Relaxed structures: I4/mcm Ta5Si3(110) on P3121 AlAsO4(10-12)

2 cells of Ta5Si3(110) on 1 of AlAsO4(10-12), with [001] along [1-210]; the film is strained by +0.5% and −2.4% in the plane and +0.7% along its normal. The learned potential PET-MAD placed the film on the substrate, for up to three pairs of terminations. DFT then relaxed up to 6 Å on each side of the interface, with the rest of the substrate held and the rest of the film rigid, and the same atoms of each slab alone.

The interface (18 Al, 18 As, 72 O, 24 Si and 40 Ta atoms), relaxed in r2SCAN+rVV10:
172
Lattice="4.9585 0 0 0 14.1191 0 0 0 48" pbc="T T F"
O 1.952 10.131 6.52
O 4.357 2.994 6.63
As 3.777 3.529 8.038
Al 1.204 10.624 7.975
O 1.302 12.415 8.078
O 2.121 3.3 8.309
O 4.474 10.21 8.268
O 4.05 5.206 8.362
As 0.341 13.622 8.759
O 1.412 0.66 9.41
O 4.495 2.81 9.428
O 2.016 9.915 9.41
Al 1.228 2.438 9.503
As 3.634 9.521 9.527
Al 3.548 6.181 9.642
O 3.898 7.851 9.559
O 4.324 12.903 9.959
O 1.872 5.862 10.081
O 4.163 10.066 11.033
O 1.779 2.931 11.108
O 4.462 5.811 11.442
As 1.164 6.375 11.495
Al 3.608 13.386 11.486
O 3.748 1.005 11.578
O 1.234 8.024 11.596
O 1.964 12.819 11.67
As 2.744 2.165 12.232
Al 0.2 9.298 12.229
O 1.958 5.67 12.789
O 4.48 12.693 12.841
O 3.716 3.352 12.935
O 1.241 10.488 12.935
Al 3.6 5.103 12.959
As 1.114 12.169 12.968
O 1.759 1.397 13.355
O 4.201 8.425 13.413
O 1.722 12.683 14.449
O 4.238 5.591 14.507
Al 1.12 1.886 14.903
O 1.236 3.636 14.927
As 3.593 8.939 14.894
O 3.72 10.62 14.927
O 2.001 8.415 15.021
O 4.437 1.319 15.073
As 0.252 4.8 15.635
Al 2.718 11.86 15.635
O 2.001 1.185 16.249
O 4.437 8.282 16.197
O 1.236 5.964 16.344
O 3.72 13.1 16.343
As 3.593 0.662 16.377
Al 1.12 7.715 16.367
O 4.238 4.009 16.763
O 1.722 11.037 16.822
O 4.201 1.176 17.857
O 1.759 8.204 17.916
Al 3.6 4.498 18.311
O 3.716 6.249 18.335
As 1.114 11.551 18.302
O 1.241 13.232 18.335
O 4.48 11.027 18.43
O 1.958 3.931 18.482
Al 0.239 0.353 19.044
As 2.731 7.412 19.044
O 1.958 10.894 19.605
O 4.48 3.798 19.658
O 1.241 1.593 19.752
As 1.114 3.274 19.785
O 3.716 8.576 19.752
Al 3.6 10.327 19.776
O 1.759 6.621 20.171
O 4.201 13.649 20.23
O 1.722 3.788 21.265
O 4.238 10.816 21.324
As 3.593 0.044 21.711
O 3.72 1.725 21.744
Al 1.12 7.11 21.72
O 1.236 8.861 21.744
O 4.429 6.483 21.849
O 2.001 13.639 21.838
Al 2.685 2.913 22.429
As 0.257 10.052 22.454
O 4.438 13.536 22.995
O 3.634 4.184 23.174
As 3.672 5.843 23.204
O 1.21 11.222 23.166
Al 1.121 13.002 23.206
O 2.01 6.415 23.268
O 1.801 1.983 23.615
O 4.278 9.238 23.589
O 4.442 6.41 24.572
O 1.715 13.631 24.707
O 1.03 4.19 24.773
O 3.42 11.616 24.912
As 1.207 2.557 25.061
Al 1.113 5.904 25.074
Al 3.581 9.905 25.071
O 4.694 1.876 25.41
O 2.172 9.028 25.489
As 2.306 12.514 25.889
O 2.266 2.243 26.392
O 2.152 5.954 26.443
O 4.724 9.758 26.413
As 0.979 8.331 26.537
O 3.638 13.601 26.637
Al 3.86 1.251 26.831
O 0.627 0.541 28.044
O 3.498 8.024 28.191
Ta 2.09 5.61 28.325
Ta 4.543 9.911 28.447
Ta 2.076 2.799 28.471
Ta 4.412 12.861 28.453
Si 4.601 4.275 28.558
Si 2.077 11.338 28.613
Ta 2.009 8.796 29.384
Ta 4.496 1.736 29.492
Ta 4.583 6.799 29.459
Ta 2.003 13.873 29.497
Si 2.073 1.938 30.95
Si 2.068 6.58 30.87
Ta 0.833 4.258 30.964
Ta 3.316 4.255 30.952
Si 4.557 9.007 30.965
Ta 0.819 11.328 30.969
Ta 3.294 11.318 30.971
Si 4.52 13.645 30.958
Ta 2.058 8.795 32.344
Ta 4.535 1.757 32.382
Ta 4.536 6.768 32.353
Ta 2.037 13.832 32.373
Si 4.544 4.267 33.281
Si 2.053 11.313 33.289
Ta 2.062 5.71 33.432
Ta 2.058 2.812 33.456
Ta 4.538 9.867 33.456
Ta 4.527 12.762 33.452
Si 0.815 0.727 34.464
Si 3.294 0.729 34.463
Si 0.815 7.788 34.463
Si 3.294 7.787 34.464
Ta 4.535 2.816 35.48
Ta 4.532 5.7 35.481
Ta 2.056 9.875 35.48
Ta 2.053 12.759 35.481
Si 2.055 4.258 35.667
Si 4.534 11.317 35.667
Ta 2.055 1.744 36.543
Ta 2.054 6.772 36.544
Ta 4.534 8.803 36.543
Ta 4.534 13.832 36.544
Si 4.531 1.926 37.989
Ta 0.819 4.257 37.999
Ta 3.291 4.258 37.999
Si 4.531 6.589 37.988
Si 2.052 8.985 37.989
Ta 0.812 11.317 37.999
Ta 3.298 11.317 37.999
Si 2.052 13.648 37.988
Ta 2.058 1.757 39.406
Ta 2.059 6.756 39.409
Ta 4.537 8.816 39.406
Ta 4.539 13.816 39.409
Si 2.059 4.256 40.438
Si 4.538 11.315 40.438
Ta 4.539 2.812 40.46
Ta 4.54 5.704 40.459
Ta 2.059 9.871 40.46
Ta 2.06 12.764 40.459
Si 0.818 0.727 41.523
Si 3.297 0.728 41.522
Si 0.818 7.788 41.522
Si 3.297 7.787 41.523

The strained slab of I4/mcm Ta5Si3(110) alone (24 Si and 40 Ta atoms), relaxed in r2SCAN+rVV10:
64
Lattice="4.9585 0 0 0 14.1191 0 0 0 26.88" pbc="T T F"
Si 4.46 4.251 6.926
Si 1.98 11.31 6.926
Ta 1.98 2.828 6.984
Ta 1.981 5.671 6.985
Ta 4.46 9.889 6.984
Ta 4.46 12.731 6.985
Ta 4.46 1.71 7.928
Ta 4.46 6.793 7.928
Ta 1.981 8.769 7.928
Ta 1.981 13.853 7.927
Si 1.98 1.928 9.373
Ta 0.74 4.251 9.369
Ta 3.22 4.251 9.369
Si 1.98 6.574 9.373
Si 4.459 8.988 9.372
Ta 0.741 11.311 9.37
Ta 3.219 11.311 9.369
Si 4.46 13.634 9.373
Ta 4.458 1.749 10.787
Ta 4.458 6.753 10.786
Ta 1.979 8.809 10.787
Ta 1.979 13.813 10.787
Si 4.459 4.252 11.703
Si 1.98 11.311 11.703
Ta 1.979 2.798 11.883
Ta 1.979 5.704 11.883
Ta 4.458 9.858 11.883
Ta 4.458 12.763 11.883
Si 0.74 0.72 12.889
Si 3.219 0.722 12.889
Si 0.74 7.781 12.889
Si 3.219 7.78 12.889
Ta 4.46 2.809 13.905
Ta 4.458 5.693 13.906
Ta 1.981 9.869 13.905
Ta 1.978 12.752 13.906
Si 1.98 4.251 14.093
Si 4.459 11.31 14.093
Ta 1.98 1.737 14.968
Ta 1.979 6.766 14.969
Ta 4.46 8.797 14.968
Ta 4.459 13.825 14.969
Si 4.456 1.919 16.415
Ta 0.744 4.25 16.424
Ta 3.216 4.251 16.425
Si 4.456 6.582 16.413
Si 1.977 8.978 16.415
Ta 0.737 11.31 16.425
Ta 3.223 11.31 16.424
Si 1.977 13.642 16.413
Ta 1.983 1.75 17.832
Ta 1.985 6.749 17.834
Ta 4.463 8.81 17.832
Ta 4.464 13.809 17.834
Ta 4.464 2.805 18.886
Si 1.984 4.249 18.864
Ta 4.465 5.697 18.884
Ta 1.984 9.865 18.886
Si 4.463 11.309 18.864
Ta 1.986 12.757 18.884
Si 0.743 0.721 19.949
Si 3.222 0.722 19.948
Si 0.743 7.781 19.948
Si 3.222 7.78 19.949

The interface (18 Al, 18 As, 72 O, 24 Si and 40 Ta atoms), relaxed in r2SCAN+rVV10:
172
Lattice="4.9585 0 0 0 14.1191 0 0 0 48" pbc="T T F"
O 1.952 10.131 6.771
O 4.357 2.994 6.881
Al 1.204 10.624 8.226
As 3.777 3.529 8.289
O 1.302 12.415 8.328
O 4.474 10.21 8.519
O 2.121 3.3 8.56
O 4.05 5.206 8.613
As 0.341 13.622 9.01
O 1.412 0.66 9.661
O 4.495 2.81 9.679
O 2.016 9.915 9.66
Al 1.228 2.438 9.753
O 3.898 7.851 9.81
As 3.634 9.521 9.777
Al 3.548 6.181 9.893
O 4.324 12.903 10.209
O 1.872 5.862 10.332
O 4.163 10.066 11.283
O 1.779 2.931 11.358
O 4.462 5.811 11.692
As 1.164 6.375 11.746
Al 3.608 13.386 11.736
O 3.748 1.005 11.828
O 1.234 8.024 11.846
O 1.964 12.819 11.92
As 2.744 2.165 12.483
Al 0.2 9.298 12.479
O 1.958 5.67 13.039
O 4.48 12.693 13.091
O 3.716 3.352 13.186
Al 3.6 5.103 13.209
O 1.241 10.488 13.185
As 1.114 12.169 13.219
O 1.759 1.397 13.605
O 4.201 8.425 13.664
O 1.722 12.683 14.699
O 4.238 5.591 14.758
As 3.593 8.939 15.145
Al 1.12 1.886 15.154
O 1.236 3.636 15.177
O 3.72 10.62 15.178
O 4.437 1.319 15.324
O 2.001 8.415 15.272
As 0.252 4.8 15.886
Al 2.718 11.86 15.886
O 4.437 8.282 16.448
O 2.001 1.185 16.5
As 3.593 0.662 16.627
O 1.236 5.964 16.594
Al 1.12 7.715 16.618
O 3.72 13.1 16.594
O 4.238 4.009 17.014
O 1.722 11.037 17.072
O 4.201 1.176 18.108
O 1.759 8.204 18.166
Al 3.6 4.498 18.562
O 3.716 6.249 18.586
As 1.114 11.551 18.553
O 1.241 13.232 18.586
O 1.958 3.931 18.732
O 4.48 11.027 18.68
Al 0.239 0.353 19.294
As 2.731 7.412 19.294
O 4.48 3.798 19.908
O 1.958 10.894 19.856
O 1.241 1.593 20.002
As 1.114 3.274 20.035
O 3.716 8.576 20.003
Al 3.6 10.327 20.026
O 1.759 6.621 20.422
O 4.201 13.649 20.481
O 1.722 3.788 21.516
O 4.238 10.816 21.575
As 3.593 0.044 21.961
O 3.72 1.725 21.994
Al 1.12 7.11 21.971
O 1.236 8.861 21.994
O 2.001 13.639 22.088
O 4.464 6.572 22.358
Al 2.685 2.964 22.715
As 0.268 10.036 22.684
O 4.437 13.429 23.197
O 2.001 6.353 23.311
O 3.757 4.163 23.372
O 1.217 11.222 23.391
Al 1.135 12.976 23.435
As 3.572 5.823 23.566
O 4.331 9.131 23.793
O 1.608 2.446 24.033
O 4.297 1.286 24.911
O 1.946 13.516 24.924
O 3.915 6.148 25.186
As 0.581 2.325 25.339
O 1.863 9.446 25.345
Al 3.581 9.645 25.272
O 3.669 11.362 25.266
As 1.079 8.032 25.917
O 4.75 3.601 26.015
As 2.294 12.076 26.045
Al 3.157 0.731 26.11
O 1.636 1.611 26.549
Al 4.512 5.236 26.645
O 4.415 8.743 26.585
O 1.256 5.695 26.783
O 3.462 13.244 26.775
O 1.818 8.239 27.645
O 4.111 1.305 27.69
Ta 1.059 1.101 28.637
Ta 1.344 6.322 28.574
Ta 3.758 8.139 28.562
Ta 3.706 13.503 28.736
Si 3.783 10.816 29.34
Si 1.311 3.699 29.434
Ta 3.79 5.214 29.648
Ta 1.344 9.321 29.639
Ta 3.72 2.273 29.659
Ta 1.219 12.29 29.759
Si 2.433 0.261 30.739
Si 0.05 7.297 30.666
Si 2.547 7.272 30.717
Si 4.955 0.232 30.808
Ta 3.757 9.379 31.642
Ta 1.224 2.322 31.691
Ta 1.27 5.207 31.668
Ta 3.711 12.258 31.664
Si 3.728 3.769 31.866
Si 1.263 10.788 31.869
Ta 3.707 1.255 32.802
Ta 3.768 6.283 32.775
Ta 1.274 8.28 32.765
Ta 1.258 13.313 32.819
Si 1.259 1.436 34.216
Ta 0.018 3.757 34.216
Ta 2.498 3.758 34.215
Si 1.257 6.078 34.215
Si 3.738 8.496 34.216
Ta 0.019 10.818 34.215
Ta 2.497 10.817 34.216
Si 3.736 13.137 34.215
Ta 3.738 1.234 35.662
Ta 3.736 6.279 35.661
Ta 1.259 8.294 35.662
Ta 1.257 13.339 35.661
Si 3.737 3.757 36.547
Si 1.258 10.817 36.547
Ta 1.259 2.3 36.723
Ta 1.257 5.217 36.721
Ta 3.738 9.36 36.723
Ta 3.737 12.277 36.721
Si 0.017 0.228 37.784
Si 2.495 0.229 37.783
Si 0.016 7.288 37.783
Si 2.496 7.287 37.784
Ta 3.738 2.325 38.692
Ta 3.736 5.192 38.691
Ta 1.259 9.385 38.692
Ta 1.257 12.251 38.691
Si 1.255 3.761 38.892
Si 3.735 10.82 38.892
Ta 1.26 1.255 39.92
Ta 1.259 6.265 39.925
Ta 3.739 8.314 39.92
Ta 3.738 13.325 39.925
Ta 0.013 3.758 41.128
Ta 2.499 3.757 41.131
Ta 0.02 10.817 41.131
Ta 2.492 10.818 41.128
Si 3.736 1.462 41.257
Si 3.734 6.055 41.258
Si 1.256 8.521 41.257
Si 1.255 13.114 41.258

The strained slab of I4/mcm Ta5Si3(110) alone (24 Si and 40 Ta atoms), relaxed in r2SCAN+rVV10:
64
Lattice="4.9585 0 0 0 14.1191 0 0 0 25.6" pbc="T T F"
Ta 1.248 1.037 6.519
Ta 1.247 6.44 6.519
Ta 3.727 8.097 6.519
Ta 3.727 13.5 6.519
Si 1.248 3.739 7.046
Si 3.727 10.798 7.046
Ta 3.728 2.256 7.526
Ta 3.727 5.222 7.526
Ta 1.247 9.316 7.526
Ta 1.248 12.281 7.526
Si 0.008 0.209 8.565
Si 2.487 0.209 8.565
Si 0.008 7.269 8.565
Si 2.487 7.269 8.565
Ta 1.248 2.317 9.44
Ta 1.247 5.161 9.439
Ta 3.727 9.377 9.44
Ta 3.727 12.22 9.439
Si 3.727 3.739 9.695
Si 1.247 10.799 9.695
Ta 3.727 1.218 10.601
Ta 3.726 6.26 10.601
Ta 1.248 8.277 10.601
Ta 1.247 13.32 10.601
Si 1.248 1.418 12.033
Ta 0.007 3.739 12.033
Ta 2.488 3.74 12.032
Si 1.246 6.059 12.032
Si 3.727 8.478 12.033
Ta 0.008 10.799 12.032
Ta 2.486 10.799 12.033
Si 3.725 13.119 12.032
Ta 3.727 1.216 13.479
Ta 3.725 6.261 13.478
Ta 1.248 8.276 13.479
Ta 1.246 13.321 13.478
Si 3.726 3.739 14.364
Si 1.247 10.799 14.364
Ta 1.248 2.282 14.54
Ta 1.247 5.199 14.539
Ta 3.728 9.342 14.54
Ta 3.726 12.258 14.539
Si 0.006 0.209 15.601
Si 2.485 0.21 15.6
Si 0.005 7.27 15.6
Si 2.485 7.269 15.601
Ta 3.727 2.307 16.509
Ta 3.725 5.173 16.508
Ta 1.248 9.367 16.509
Ta 1.246 12.233 16.508
Si 1.245 3.743 16.709
Si 3.724 10.802 16.709
Ta 1.249 1.236 17.737
Ta 1.248 6.247 17.742
Ta 3.729 8.296 17.737
Ta 3.727 13.307 17.742
Ta 0.002 3.74 18.945
Ta 2.489 3.739 18.948
Ta 0.009 10.799 18.948
Ta 2.481 10.8 18.945
Si 3.725 1.444 19.073
Si 3.723 6.037 19.075
Si 1.245 8.503 19.073
Si 1.244 13.096 19.075

The interface (18 Al, 18 As, 72 O, 24 Si and 40 Ta atoms), relaxed in r2SCAN+rVV10:
172
Lattice="4.9585 0 0 0 14.1191 0 0 0 50.4" pbc="T T F"
O 1.952 10.131 7.692
O 4.357 2.994 7.802
Al 1.204 10.624 9.147
As 3.777 3.529 9.21
O 1.302 12.415 9.25
O 4.474 10.21 9.44
O 2.121 3.3 9.481
O 4.05 5.206 9.534
As 0.341 13.622 9.931
O 1.412 0.66 10.582
O 4.495 2.81 10.6
O 2.016 9.915 10.582
Al 1.228 2.438 10.675
O 3.898 7.851 10.732
As 3.634 9.521 10.699
Al 3.548 6.181 10.815
O 4.324 12.903 11.131
O 1.872 5.862 11.253
O 4.163 10.066 12.205
O 1.779 2.931 12.28
O 4.462 5.811 12.614
O 3.748 1.005 12.75
As 1.164 6.375 12.667
Al 3.608 13.386 12.658
O 1.234 8.024 12.768
O 1.964 12.819 12.842
As 2.744 2.165 13.405
Al 0.2 9.298 13.401
O 1.958 5.67 13.961
O 4.48 12.693 14.013
O 3.716 3.352 14.107
Al 3.6 5.103 14.131
O 1.241 10.488 14.107
As 1.114 12.169 14.14
O 1.759 1.397 14.527
O 4.201 8.425 14.585
O 1.722 12.683 15.621
O 4.238 5.591 15.68
Al 1.12 1.886 16.075
O 1.236 3.636 16.099
As 3.593 8.939 16.066
O 3.72 10.62 16.099
O 4.437 1.319 16.245
O 2.001 8.415 16.193
As 0.252 4.8 16.807
Al 2.718 11.86 16.807
O 2.001 1.185 17.421
O 4.437 8.282 17.369
As 3.593 0.662 17.549
O 1.236 5.964 17.516
Al 1.12 7.715 17.539
O 3.72 13.1 17.515
O 4.238 4.009 17.935
O 1.722 11.037 17.994
O 4.201 1.176 19.029
O 1.759 8.204 19.088
Al 3.6 4.498 19.484
O 3.716 6.249 19.507
As 1.114 11.551 19.474
O 1.241 13.232 19.508
O 4.48 11.027 19.602
O 1.958 3.931 19.654
Al 0.239 0.353 20.216
As 2.731 7.412 20.216
O 4.48 3.798 20.83
O 1.958 10.894 20.778
O 1.241 1.593 20.924
O 3.716 8.576 20.924
Al 3.6 10.327 20.948
As 1.114 3.274 20.957
O 1.759 6.621 21.344
O 4.201 13.649 21.402
O 1.722 3.788 22.438
O 4.238 10.816 22.496
As 3.593 0.044 22.883
O 3.72 1.725 22.916
Al 1.12 7.11 22.892
O 1.236 8.861 22.916
O 2.001 13.639 23.01
O 4.44 6.621 23.175
Al 2.735 2.982 23.6
As 0.285 10.056 23.593
O 3.78 4.219 24.233
O 2.018 6.403 24.238
O 1.308 11.205 24.232
O 4.461 13.523 24.162
As 3.595 5.872 24.417
Al 1.14 12.949 24.401
O 1.684 2.294 24.843
O 4.289 9.334 24.787
O 4.137 6.244 25.962
O 1.765 13.344 25.969
As 1.181 2.925 26.306
Al 3.653 10.022 26.255
O 3.977 11.713 26.327
O 1.542 4.563 26.38
O 4.49 2.807 26.573
O 1.942 9.895 26.646
Al 0.499 5.816 27.041
O 1.524 7.252 27.032
O 4.013 0.107 27.073
As 2.965 12.88 27.089
Al 3.646 1.688 27.61
O 1.944 2.111 27.562
As 1.121 8.771 27.558
O 4.441 9.109 27.56
O 1.635 8.882 29.19
O 4.056 1.84 29.309
Si 0.227 5.392 29.539
Si 2.725 12.428 29.613
Si 2.737 5.365 29.745
Si 0.253 12.416 29.705
Ta 3.965 3.28 30.734
Ta 3.99 0.385 30.768
Ta 1.525 7.47 30.775
Ta 1.519 10.36 30.76
Si 1.531 1.847 31.005
Si 4.019 8.904 30.986
Ta 1.464 4.353 31.747
Ta 1.518 13.459 31.75
Ta 4.01 6.407 31.764
Ta 3.97 11.399 31.772
Si 3.986 4.192 33.224
Si 1.507 6.546 33.235
Si 1.499 11.255 33.233
Si 3.993 13.604 33.24
Ta 0.267 1.84 33.267
Ta 2.756 1.839 33.278
Ta 0.278 8.902 33.281
Ta 2.747 8.901 33.268
Ta 1.505 4.355 34.698
Ta 3.989 6.378 34.697
Ta 3.984 11.413 34.702
Ta 1.514 13.444 34.702
Si 1.507 1.839 35.58
Si 3.987 8.898 35.58
Ta 3.989 0.398 35.767
Ta 3.985 3.28 35.766
Ta 1.509 7.457 35.767
Ta 1.506 10.339 35.766
Si 0.268 5.367 36.784
Si 2.747 5.369 36.784
Si 0.268 12.428 36.784
Si 2.747 12.427 36.784
Ta 1.509 0.397 37.8
Ta 1.507 3.28 37.801
Ta 3.989 7.456 37.8
Ta 3.986 10.34 37.801
Si 3.983 1.84 37.987
Si 1.504 8.899 37.987
Ta 3.987 4.356 38.884
Ta 1.508 6.382 38.884
Ta 1.508 11.415 38.884
Ta 3.987 13.442 38.884
Ta 0.265 1.839 40.322
Ta 2.75 1.837 40.324
Si 1.504 4.155 40.298
Si 3.983 6.582 40.298
Ta 0.271 8.897 40.324
Ta 2.744 8.898 40.322
Si 3.983 11.214 40.298
Si 1.504 13.642 40.298
Ta 3.991 4.366 41.736
Ta 1.507 6.369 41.738
Ta 1.512 11.425 41.736
Ta 3.987 13.429 41.738
Ta 1.507 0.432 42.694
Si 3.991 1.836 42.748
Ta 1.509 3.252 42.692
Ta 3.986 7.491 42.694
Si 1.512 8.896 42.748
Ta 3.988 10.312 42.692

The strained slab of I4/mcm Ta5Si3(110) alone (24 Si and 40 Ta atoms), relaxed in r2SCAN+rVV10:
64
Lattice="4.9585 0 0 0 14.1191 0 0 0 26.88" pbc="T T F"
Si 0.269 5.375 6.92
Si 2.748 5.375 6.92
Si 0.269 12.434 6.92
Si 2.748 12.434 6.92
Ta 3.988 0.392 8.003
Si 1.509 1.845 8.009
Ta 3.988 3.298 8.003
Ta 1.508 7.451 8.003
Si 3.988 8.904 8.009
Ta 1.508 10.358 8.003
Ta 1.508 4.343 9.007
Ta 3.988 6.407 9.007
Ta 3.988 11.402 9.007
Ta 1.509 13.466 9.007
Si 3.987 4.191 10.445
Si 1.509 6.558 10.445
Si 1.508 11.251 10.445
Si 3.988 13.617 10.445
Ta 0.265 1.845 10.457
Ta 2.751 1.845 10.457
Ta 0.272 8.904 10.457
Ta 2.745 8.905 10.457
Ta 1.507 4.363 11.905
Ta 3.988 6.387 11.905
Ta 3.987 11.422 11.905
Ta 1.509 13.446 11.905
Si 1.508 1.845 12.784
Si 3.987 8.904 12.784
Ta 3.989 0.404 12.97
Ta 3.985 3.286 12.97
Ta 1.51 7.464 12.97
Ta 1.506 10.345 12.97
Si 0.268 5.374 13.988
Si 2.748 5.375 13.987
Si 0.268 12.435 13.987
Si 2.748 12.433 13.988
Ta 1.51 0.403 15.004
Ta 1.507 3.287 15.005
Ta 3.989 7.463 15.004
Ta 3.986 10.346 15.005
Si 3.984 1.846 15.191
Si 1.504 8.906 15.191
Ta 3.987 4.362 16.087
Ta 1.508 6.388 16.088
Ta 1.508 11.422 16.087
Ta 3.988 13.448 16.088
Ta 0.265 1.845 17.525
Ta 2.75 1.844 17.528
Si 1.504 4.161 17.502
Si 3.983 6.588 17.502
Ta 0.271 8.903 17.528
Ta 2.744 8.905 17.525
Si 3.983 11.22 17.502
Si 1.504 13.648 17.502
Ta 3.991 4.372 18.939
Ta 1.508 6.376 18.941
Ta 1.512 11.432 18.939
Ta 3.987 13.435 18.941
Ta 1.507 0.438 19.898
Ta 1.509 3.259 19.896
Ta 3.987 7.498 19.898
Ta 3.988 10.318 19.896
Si 3.992 1.843 19.951
Si 1.512 8.902 19.951
